Relaxed structures from a DFT study of W on Al's site in a stack of amorphous Al2O3 between W(110) electrodes with 6.2 more O per nm²

They can include metastable forms and reference structures, such as a clean host or a free molecule. Learned potentials proposed many of the starting structures, and made any amorphous part.

A periodic cell (Al65O113W81), relaxed in r2SCAN:
259
Lattice="10.3903 0 0 -0.9665 10.9352 0 0.2203 -0.4904 27.9733" pbc="T T T"
W 0.68 0.22 0.001
W 0.208 5.688 0.012
W 5.246 6.917 0.046
W 5.077 9.568 0.016
W 3.186 2.195 0.125
W 0.575 2.822 0.058
W 5.698 4.124 0.097
W 2.697 7.601 0.081
W 9.004 10.014 2.136
W 4.653 0.433 2.199
W 2.008 1.123 2.228
W 9.703 1.837 2.188
W 7.086 2.479 2.22
W 4.39 3.188 2.239
W 1.73 3.891 2.197
W 9.464 4.568 2.175
W 6.822 5.213 2.203
W 1.496 6.61 2.208
W 9.253 7.287 2.181
W 6.592 7.946 2.156
W 1.264 9.337 2.178
W 6.326 10.669 2.164
W 4.156 5.909 2.265
W 3.92 8.638 2.261
W 0.776 0.097 4.425
W 8.527 0.769 4.421
W 8.037 6.244 4.439
W 0.052 8.307 4.437
W 7.791 8.974 4.411
W 5.135 9.655 4.43
W 5.851 1.463 4.453
W 3.198 2.141 4.458
W 0.537 2.837 4.45
W 8.267 3.528 4.46
W 5.629 4.195 4.479
W 2.959 4.884 4.475
W 0.294 5.569 4.45
W 5.381 6.914 4.481
W 2.703 7.621 4.476
W 2.465 10.345 4.472
W 6.348 10.698 6.628
W 4.672 0.425 6.696
W 1.986 1.104 6.724
W 9.722 1.813 6.68
W 7.103 2.476 6.662
W 4.398 3.172 6.715
W 1.735 3.859 6.699
W 9.497 4.552 6.735
W 4.164 5.899 6.731
W 1.521 6.569 6.706
W 9.265 7.27 6.662
W 6.587 7.944 6.652
W 3.909 8.633 6.719
W 1.272 9.347 6.71
W 8.996 10.033 6.665
W 6.839 5.214 6.784
W 7.876 9.021 8.747
W 3.224 2.119 8.79
W 0.056 8.24 8.798
W 5.311 9.675 8.784
W 8.472 0.904 8.907
W 5.818 1.439 8.905
W 5.713 4.027 8.906
W 8.031 6.402 8.949
W 2.695 7.666 8.91
W 0.724 0.134 9.001
W 0.517 2.774 8.96
W 8.278 3.532 8.974
W 2.841 4.843 8.998
W 0.246 5.68 8.963
W 5.347 7.02 8.976
W 2.451 10.366 9.081
O 2.189 3.185 10.136
O 4.7 5.14 10.15
O 9.37 9.385 10.216
O 6.835 0.286 10.268
O 9.932 4.067 10.305
O 4.298 1.168 10.394
O 10.022 1.281 10.418
O 2.023 -0.047 10.487
O 7.134 3.985 10.509
O 6.793 6.722 10.457
O 1.643 5.473 10.723
O 2.69 9.155 10.763
Al 4.26 8.395 10.996
W 3.528 5.966 11.379
Al 0.603 4.364 11.751
Al 1.34 9.864 11.929
Al 6.013 10.673 11.94
Al 8.95 9.493 11.964
O 8.68 -0.203 12.195
Al 4.4 1.529 12.209
O 5.419 9.022 12.193
O 5.467 3.062 12.291
Al 6.823 6.826 12.271
O 8.292 7.932 12.261
Al 9.796 1.334 12.354
Al 7.141 3.775 12.38
O 0.64 2.767 12.539
O 5.056 6.553 12.497
O 0.807 8.231 12.461
O 7.952 5.468 12.605
O 8.312 2.44 12.777
O -0.253 10.553 12.777
O 5.855 0.612 12.929
O 0.281 5.677 12.879
O 3.439 -0.175 12.964
Al 9.272 6.644 12.988
O 2.767 5.604 13.125
O 3.328 2.676 13.185
Al 1.718 7.031 13.35
Al 5.019 8.142 13.756
Al 1.749 2.576 13.895
O 3.234 8.203 13.879
Al 4.84 3.465 13.979
O 6.555 4.074 14.166
O 6.537 7.313 14.202
O 9.866 1.111 14.27
Al 2.497 9.718 14.422
Al 8.441 2.062 14.539
O 9.301 7.434 14.617
Al 5.774 0.352 14.671
Al 0.729 -0.069 14.82
O 5.394 9.577 14.865
O 2 1.191 14.952
O 0.88 9.37 15.025
O 4.876 1.969 15.12
O 1.357 3.812 15.141
O 1.506 6.714 15.15
O 4.081 4.525 15.287
Al 2.436 5.212 15.324
O 7.168 1.22 15.44
O 8.847 3.546 15.431
Al 7.74 7.439 15.436
Al 7.402 4.544 15.614
Al 0.274 7.839 15.695
O 3.315 10.658 15.675
Al 3.364 1.221 16.078
Al -0.016 3.659 16.331
O 7.911 6.007 16.415
O -0.771 10.54 16.515
Al 6.101 2.112 16.642
O 7.366 8.743 16.556
Al 5.661 9.182 16.579
O 6.258 3.843 16.714
Al 4.573 4.336 17.045
O 2.778 5.306 17.202
O 9.786 7.846 17.244
O 4.456 8.07 17.151
O 0.101 5.152 17.25
O 0.028 2.341 17.368
O 4.344 2.349 17.427
Al 8.775 9.333 17.51
O 2.381 0.817 17.565
Al 0.488 0.801 17.91
Al 9.058 6.136 17.978
O 5.336 10.257 17.957
O 7.047 1.764 18.065
Al 3.697 6.757 18.053
O 5.142 5.651 18.153
O 2.368 8.299 18.372
O 9.18 -0.292 18.517
Al 1.417 5.273 18.561
Al 3.854 9.356 18.588
Al 3.545 1.36 18.734
O 8.159 4.618 18.732
Al 7.579 0.297 18.928
O 7.793 7.004 19.108
Al 7.624 3.008 19.198
Al 6.568 5.441 19.25
O 0.187 6.432 19.313
Al 0.953 8.078 19.423
O 2.875 6.075 19.531
O 4.151 -0.092 19.594
O -0.122 9.391 19.602
O 0.905 1.136 19.731
O 6.015 3.653 19.728
O 0.907 4.096 19.797
O 3.309 2.59 19.947
O 4.53 8.297 19.92
O 8.38 1.719 20.09
Al 1.562 2.612 20.395
O 6.148 10.568 20.604
Al 0.833 -0.291 20.796
Al -0.193 5.237 20.849
Al 3.319 7.226 20.78
Al 7.834 7.163 20.888
Al 4.806 3.194 20.953
O 6.443 6.022 20.993
O 1.75 8.016 21.07
Al 5.482 9.059 21.267
Al 3.989 0.072 21.421
Al 8.303 0.679 21.475
O 9.047 4.108 21.486
O 9.431 6.824 21.54
O 3.916 4.541 21.793
O 9.782 -0.263 21.859
O 2.231 0.182 21.892
O 4.816 1.608 21.864
O 7.138 8.493 21.874
O 1.137 5.583 22.024
O 3.981 9.668 22.133
O 1.646 2.77 22.164
O 6.163 3.751 22.334
O 4.331 7.143 22.25
Al 5.369 5.543 22.378
Al 0.692 7.33 22.368
Al 2.302 4.393 22.509
Al 7.915 3.488 22.559
O 7.591 1.714 22.706
Al 8.461 9.151 23.104
O -0.131 8.674 23.207
Al 5.878 2.029 23.271
Al 1.513 1.32 23.375
Al 3.609 8.422 23.488
O 2.132 7.261 23.738
O 5.9 5.846 24.067
O 0.008 2.133 24.208
O 2.556 4.53 24.249
O 7.581 10.411 24.171
O 5.7 0.501 24.257
O 3.076 1.632 24.259
O 8.025 3.795 24.324
O 8.118 7.772 24.342
O 5.272 8.647 24.364
O 2.536 9.662 24.391
O 0.953 -0.079 24.463
O 5.266 3.133 24.627
O -0.108 5.322 24.669
Al 0.786 9.238 24.743
Al 5.938 10.276 24.824
Al 4.061 0.301 24.904
Al 9.71 3.609 24.93
Al 1.575 6.018 24.923
Al 6.476 7.33 24.892
Al 3.524 3.225 24.974
Al 9.767 0.554 25.095
Al 6.487 4.47 25.192
Al 9.195 6.685 25.347
O 0.382 7.581 25.578
O 7.676 5.798 25.877
O 8.684 1.543 26.198
O 6.891 -0.386 26.605
O 2.781 2.986 26.554
O 5.162 4.847 26.555
O 2.187 5.724 26.6
O 6.342 7.88 26.637
O 1.063 9.64 26.637
O 8.801 10.161 26.558
O 4.274 0.466 26.651
O 10.203 3.571 26.68
W 0.248 7.817 27.738
W 8.652 0.314 27.875
W 8.38 2.896 27.853
W 3.239 4.436 27.936
W 8.24 5.726 27.897
W 8.123 8.381 27.931
W 5.967 0.965 27.964
W 2.677 9.727 27.962

A periodic cell (Al65O113W81), relaxed in r2SCAN:
259
Lattice="10.3903 0 0 -0.9665 10.9352 0 0.2203 -0.4904 27.9733" pbc="T T T"
W 0.669 0.257 -0.003
W 0.192 5.722 0.006
W 5.227 6.956 0.04
W 5.069 9.604 0.014
W 3.178 2.225 0.13
W 0.56 2.855 0.055
W 5.688 4.156 0.088
W 2.688 7.637 0.076
W 6.574 7.99 2.15
W 8.988 10.06 2.138
W 4.641 0.474 2.205
W 1.992 1.167 2.229
W 9.688 1.877 2.182
W 7.07 2.521 2.216
W 4.377 3.225 2.238
W 1.715 3.93 2.191
W 9.451 4.61 2.171
W 6.806 5.255 2.193
W 1.481 6.654 2.198
W 9.239 7.334 2.174
W 1.251 9.382 2.176
W 6.308 10.713 2.154
W 4.14 5.946 2.257
W 3.903 8.683 2.256
W 0.761 0.14 4.428
W 8.502 0.824 4.428
W 0.522 2.883 4.447
W 8.246 3.571 4.444
W 0.274 5.614 4.434
W 8.017 6.29 4.422
W 0.03 8.357 4.426
W 7.77 9.031 4.397
W 5.11 9.704 4.433
W 5.833 1.508 4.456
W 3.18 2.184 4.462
W 5.612 4.236 4.476
W 2.946 4.925 4.468
W 5.363 6.961 4.455
W 2.682 7.668 4.462
W 2.439 10.399 4.466
W 9.24 7.331 6.631
W 6.564 8.003 6.617
W 6.318 10.763 6.633
W 4.639 0.483 6.726
W 1.972 1.151 6.739
W 9.691 1.865 6.668
W 7.067 2.553 6.7
W 4.391 3.212 6.715
W 1.716 3.907 6.694
W 9.477 4.603 6.698
W 6.836 5.27 6.739
W 4.154 5.944 6.714
W 1.503 6.624 6.676
W 3.877 8.7 6.681
W 1.263 9.386 6.727
W 8.981 10.085 6.663
W 7.837 9.085 8.743
W 3.159 2.173 8.818
W 5.364 7.148 8.81
W -0.026 8.294 8.769
W 5.271 9.711 8.777
W 8.451 0.963 8.899
W 5.768 1.523 8.926
W 0.468 2.819 8.934
W 2.953 4.888 8.913
W 0.193 5.723 8.887
W 7.987 6.444 8.899
W 0.732 0.185 9.021
W 8.263 3.64 8.986
W 5.644 4.134 8.979
W 2.639 7.612 8.957
W 2.429 10.282 9.097
O 2.065 3.343 10.174
O 1.827 5.958 10.236
O 9.311 9.444 10.198
O 6.788 0.353 10.253
O 10.054 4.184 10.293
O 4.238 1.229 10.424
O 9.992 1.307 10.435
O 4.357 4.594 10.443
O 6.649 6.522 10.382
O 2.026 -0.185 10.515
O 7.103 3.866 10.55
O 2.75 8.925 10.83
Al 4.365 8.142 11.013
Al 1.048 4.295 11.55
Al 8.871 9.508 11.939
Al 1.336 9.709 11.938
Al 5.987 10.704 11.901
O 8.284 7.888 12.139
O 5.422 9.053 12.148
O 8.65 -0.164 12.214
Al 4.321 1.449 12.242
O 4.773 6.729 12.19
Al 6.813 6.772 12.186
Al 9.771 1.419 12.309
O 5.402 3.12 12.332
W 3.981 4.771 12.301
Al 7.191 3.788 12.403
O 0.671 2.756 12.486
O 7.999 5.457 12.548
O 0.79 8.073 12.486
O 0.5 5.611 12.678
O 8.287 2.424 12.798
Al 9.444 6.638 12.786
O -0.257 10.401 12.81
O 3.419 -0.211 12.943
O 5.835 0.64 12.92
O 3.275 2.787 13.131
Al 1.778 6.898 13.374
O 2.958 5.563 13.667
Al 4.971 8.16 13.674
O 3.193 8.178 13.823
Al 1.669 2.582 13.92
O 6.436 7.2 14.038
O 9.941 1.161 14.214
Al 4.948 3.459 14.209
O 6.667 3.992 14.23
Al 2.476 9.678 14.425
O 9.278 7.343 14.492
Al 8.467 2.025 14.551
Al 0.751 -0.098 14.74
Al 5.78 0.303 14.656
O 5.367 9.52 14.826
O 2.056 1.161 14.901
O 0.867 9.334 15.019
O 4.891 1.892 15.125
O 1.353 3.77 15.215
O 1.446 6.666 15.182
Al 7.693 7.341 15.268
O 7.193 1.138 15.434
Al 2.457 5.176 15.442
O 8.888 3.461 15.5
O 4.076 4.328 15.563
Al 0.214 7.791 15.621
Al 7.467 4.458 15.708
O 3.321 10.601 15.666
Al 3.375 1.163 16.088
Al 0.007 3.613 16.41
O 7.876 5.996 16.376
O 7.342 8.686 16.384
O -0.805 10.557 16.431
Al 5.643 9.12 16.549
Al 6.162 1.986 16.699
O 6.317 3.723 16.77
Al 4.659 4.182 17.224
O 9.734 7.832 17.176
O 4.485 7.997 17.165
O 0.062 5.126 17.288
O 2.709 5.356 17.276
Al 8.721 9.312 17.339
O 0.049 2.298 17.449
O 4.424 2.202 17.481
O 2.382 0.761 17.557
Al 0.496 0.73 17.92
O 5.366 10.213 17.935
Al 9.048 6.15 17.968
O 7.145 1.701 18.092
Al 3.698 6.709 18.084
O 5.144 5.579 18.222
O 2.409 8.291 18.408
O 8.244 10.545 18.476
Al 1.395 5.297 18.587
Al 3.892 9.322 18.619
O 8.164 4.595 18.716
Al 3.522 1.287 18.767
Al 7.639 0.234 18.948
O 7.786 6.975 19.116
Al 7.691 2.97 19.222
Al 6.599 5.407 19.29
O 0.192 6.466 19.317
Al 1 8.087 19.467
O 4.17 -0.131 19.625
O 2.887 6.069 19.586
O 0.951 1.111 19.74
O 6.051 3.595 19.737
O -0.052 9.4 19.655
O 0.9 4.106 19.816
O 3.317 2.585 19.925
O 4.575 8.282 19.947
O 8.465 1.673 20.1
Al 1.565 2.615 20.386
O 6.177 10.553 20.617
Al 0.871 -0.295 20.837
Al 3.351 7.223 20.81
Al -0.194 5.243 20.867
Al 7.846 7.158 20.898
Al 4.816 3.177 20.958
O 6.464 6.002 21.017
O 1.788 8.012 21.111
Al 5.507 9.049 21.297
Al 4.008 0.054 21.452
Al 8.327 0.671 21.503
O 9.016 4.113 21.453
O 9.441 6.824 21.552
O 3.924 4.529 21.795
O 9.805 -0.269 21.881
O 2.259 0.183 21.929
O 4.823 1.6 21.872
O 7.159 8.486 21.887
O 1.132 5.576 22.046
O 1.654 2.768 22.157
O 4.008 9.659 22.156
O 6.161 3.744 22.343
O 4.355 7.136 22.276
Al 5.375 5.532 22.397
Al 0.709 7.33 22.389
Al 2.31 4.39 22.511
Al 7.914 3.497 22.564
O 7.597 1.722 22.706
Al 8.478 9.155 23.118
O -0.115 8.68 23.215
Al 5.882 2.034 23.282
Al 1.522 1.333 23.386
Al 3.622 8.418 23.511
O 2.148 7.26 23.749
O 5.91 5.845 24.076
O 0.013 2.152 24.205
O 7.58 10.425 24.166
O 5.703 0.504 24.26
O 3.082 1.646 24.271
O 8.032 3.815 24.321
O 2.56 4.535 24.252
O 8.131 7.79 24.354
O 5.284 8.648 24.375
O 2.543 9.668 24.401
O 0.95 -0.065 24.464
O 5.273 3.139 24.639
O -0.107 5.341 24.672
Al 0.789 9.255 24.753
Al 5.941 10.28 24.83
Al 4.065 0.311 24.909
Al 9.713 3.626 24.93
Al 1.58 6.023 24.927
Al 6.494 7.326 24.907
Al 3.531 3.238 24.989
Al 9.763 0.573 25.094
Al 6.494 4.477 25.211
Al 9.204 6.704 25.366
O 0.391 7.601 25.584
O 7.664 5.831 25.875
O 8.678 1.571 26.187
O 6.884 -0.353 26.606
O 2.769 3.013 26.561
O 5.145 4.878 26.552
O 2.18 5.746 26.604
O 6.342 7.915 26.642
O 1.053 9.674 26.636
O 8.789 10.188 26.554
O 4.269 0.495 26.654
O 10.195 3.6 26.676
W 0.244 7.854 27.743
W 8.37 2.928 27.843
W 8.646 0.349 27.873
W 3.229 4.469 27.939
W 8.227 5.767 27.901
W 8.119 8.427 27.926
W 5.956 1.01 27.953
W 2.665 9.766 27.962

A periodic cell (Al65O113W81), relaxed in r2SCAN:
259
Lattice="10.3903 0 0 -0.9665 10.9352 0 0.2203 -0.4904 27.9733" pbc="T T T"
W 0.552 2.891 0.049
W 0.177 5.757 0
W 5.215 6.987 0.034
W 5.051 9.634 0.005
W 3.17 2.26 0.129
W 5.678 4.195 0.082
W 2.674 7.677 0.07
W 6.559 8.039 2.142
W 8.972 10.105 2.132
W 6.293 10.759 2.148
W 4.626 0.517 2.2
W 1.977 1.209 2.225
W 9.673 1.92 2.177
W 7.057 2.566 2.209
W 4.36 3.269 2.235
W 1.701 3.973 2.185
W 9.437 4.654 2.162
W 6.791 5.297 2.188
W 1.464 6.698 2.191
W 9.223 7.377 2.168
W 1.234 9.426 2.173
W 4.124 5.993 2.251
W 3.887 8.727 2.25
W 0.742 0.194 4.426
W 8.489 0.876 4.419
W 0.502 2.933 4.441
W 8.228 3.62 4.438
W 0.252 5.665 4.428
W 7.995 6.346 4.413
W 0.01 8.41 4.419
W 7.751 9.082 4.39
W 5.09 9.759 4.429
W 5.812 1.562 4.453
W 3.161 2.235 4.458
W 5.591 4.29 4.467
W 2.922 4.978 4.46
W 5.343 7.012 4.45
W 2.661 7.721 4.457
W 2.422 10.452 4.466
W 7.273 -0.11 6.614
W 9.206 7.385 6.625
W 6.534 8.063 6.618
W 4.614 0.557 6.733
W 9.68 1.927 6.681
W 7.054 2.605 6.679
W 4.361 3.269 6.709
W 1.688 3.955 6.676
W 9.446 4.661 6.692
W 6.799 5.319 6.731
W 4.126 6.019 6.708
W 1.467 6.684 6.66
W 3.855 8.764 6.677
W 1.236 9.456 6.712
W 8.96 10.146 6.662
W 1.957 1.214 6.751
W 7.805 9.154 8.743
W 5.38 7.225 8.821
W -0.06 8.364 8.753
W 5.261 9.818 8.761
W 8.439 1.012 8.893
W 5.739 1.613 8.923
W 3.133 2.256 8.867
W 5.625 4.221 8.88
W 2.84 4.921 8.86
W 0.149 5.78 8.892
W 7.97 6.489 8.891
W 2.589 7.714 8.907
W 0.46 2.875 8.974
W 8.22 3.722 8.998
W 0.727 0.247 9.051
W 2.374 10.357 9.12
O 1.848 6.135 10.128
O 9.281 9.494 10.206
O 6.802 0.518 10.261
O 2.076 3.497 10.328
O 9.979 4.193 10.338
O 4.403 5.172 10.251
O 4.196 1.217 10.472
O 9.964 1.36 10.459
O 6.678 6.687 10.46
O 1.986 -0.134 10.607
O 7.091 3.872 10.613
O 2.647 8.966 10.803
Al 4.363 8.502 10.901
Al 0.873 4.123 11.589
Al 6.923 0.004 11.921
Al 8.792 9.509 11.921
Al 1.248 9.58 11.929
W 4.479 5.247 12.071
O 4.472 7.133 12.081
O 8.62 -0.14 12.225
Al 7.045 6.669 12.21
O 8.427 7.849 12.169
O 5.308 9.341 12.17
Al 4.047 1.091 12.263
Al 9.758 1.378 12.334
O 5.337 3.631 12.405
Al 7.3 3.861 12.453
O 0.855 7.909 12.54
O 0.728 2.627 12.554
O 8.244 5.41 12.633
O 0.685 5.493 12.673
O 8.296 2.398 12.811
Al 9.698 6.68 12.786
O -0.288 10.244 12.854
O 5.734 0.836 12.962
O 2.404 10.506 12.98
O 3.411 2.443 13.266
Al 1.995 6.781 13.342
O 3.203 5.408 13.506
Al 5.003 8.264 13.589
O 6.467 7.242 13.921
Al 1.768 2.428 13.962
O 3.257 8.09 13.974
O 9.92 1.06 14.227
Al 4.923 3.231 14.197
O 6.689 3.82 14.273
O 9.351 7.233 14.511
Al 2.459 9.541 14.514
Al 8.477 1.981 14.582
Al 5.778 0.28 14.696
Al 0.719 -0.223 14.773
O 5.42 9.535 14.819
O 2.038 1.004 14.963
O 1.554 6.512 15.119
O 0.855 9.199 15.071
O 1.448 3.66 15.208
Al 7.727 7.279 15.211
O 4.904 1.796 15.274
Al 2.558 5.056 15.398
O 7.206 1.107 15.46
O 8.94 3.417 15.509
O 4.167 4.26 15.476
Al 0.284 7.618 15.634
Al 7.484 4.372 15.737
O 3.321 10.506 15.693
Al 3.363 1.044 16.15
O 7.875 5.94 16.336
O 7.377 8.614 16.349
Al 0.07 3.548 16.403
Al 5.682 9.078 16.537
O -0.795 10.48 16.467
Al 6.159 1.938 16.756
O 6.328 3.672 16.811
O 4.52 7.953 17.142
Al 4.652 4.148 17.21
O 9.774 7.74 17.176
O 0.132 5.083 17.254
O 2.812 5.228 17.252
O 0.107 2.23 17.436
Al 8.743 9.219 17.353
O 4.405 2.202 17.544
O 2.402 0.669 17.613
Al 0.505 0.655 17.948
O 5.384 10.173 17.923
Al 9.084 6.09 17.962
O 7.161 1.653 18.128
Al 3.755 6.666 18.069
O 5.185 5.54 18.211
O 2.428 8.249 18.373
O 8.244 10.459 18.486
Al 1.447 5.241 18.581
Al 3.904 9.292 18.611
O 8.201 4.545 18.692
Al 3.527 1.262 18.81
Al 7.656 0.178 18.967
O 7.822 6.93 19.099
Al 7.723 2.929 19.249
Al 6.631 5.362 19.282
O 0.224 6.413 19.297
Al 1.018 8.048 19.441
O 4.196 -0.163 19.637
O 2.911 6.032 19.551
O -0.021 9.374 19.638
O 0.952 1.075 19.757
O 6.089 3.566 19.758
O 0.916 4.064 19.806
O 4.584 8.247 19.931
O 3.32 2.554 19.966
O 8.503 1.623 20.109
Al 1.567 2.578 20.405
O 6.179 10.518 20.633
Al 0.889 -0.337 20.849
Al 3.366 7.183 20.796
Al -0.177 5.216 20.852
Al 7.865 7.133 20.886
Al 4.834 3.162 20.971
O 6.483 5.978 21.002
O 1.803 7.971 21.083
Al 5.508 9 21.307
O 9.01 4.093 21.419
Al 4.026 0.039 21.463
Al 8.332 0.638 21.521
O 9.464 6.801 21.53
O 3.935 4.528 21.787
O 9.814 -0.304 21.878
O 2.275 0.167 21.93
O 4.839 1.586 21.882
O 7.174 8.454 21.878
O 1.146 5.552 22.031
O 1.656 2.756 22.169
O 4.012 9.635 22.154
O 6.166 3.736 22.349
O 4.385 7.133 22.256
Al 5.395 5.524 22.393
Al 0.723 7.31 22.376
Al 2.324 4.376 22.515
Al 7.922 3.492 22.559
O 7.606 1.717 22.705
Al 8.488 9.146 23.115
O -0.099 8.669 23.193
Al 5.893 2.028 23.294
Al 1.523 1.331 23.395
Al 3.629 8.409 23.511
O 2.165 7.245 23.726
O 5.918 5.844 24.069
O 0.015 2.157 24.205
O 7.575 10.426 24.152
O 5.703 0.495 24.258
O 3.08 1.645 24.279
O 8.039 3.829 24.311
O 2.568 4.535 24.252
O 0.934 -0.07 24.447
O 8.144 7.798 24.353
O 5.29 8.639 24.367
O 2.545 9.663 24.4
O 5.277 3.136 24.645
O -0.102 5.351 24.662
Al 0.787 9.261 24.745
Al 5.942 10.272 24.832
Al 4.065 0.308 24.912
Al 9.715 3.634 24.928
Al 1.585 6.03 24.922
Al 6.509 7.32 24.912
Al 3.536 3.24 24.998
Al 9.752 0.582 25.09
Al 6.498 4.481 25.219
Al 9.215 6.715 25.373
O 0.405 7.614 25.573
O 7.653 5.859 25.864
O 8.669 1.599 26.172
O 5.123 4.906 26.542
O 8.776 10.221 26.549
O 6.874 -0.326 26.602
O 2.749 3.037 26.561
O 2.177 5.773 26.6
O 6.34 7.951 26.635
O 1.039 9.706 26.627
O 4.261 0.526 26.651
O 10.188 3.628 26.672
W 0.239 7.89 27.744
W 8.36 2.962 27.832
W 8.636 0.388 27.868
W 5.947 1.044 27.949
W 3.22 4.505 27.933
W 8.21 5.807 27.899
W 8.108 8.461 27.921
W 0.88 -0.197 27.965
W 2.651 9.805 27.957
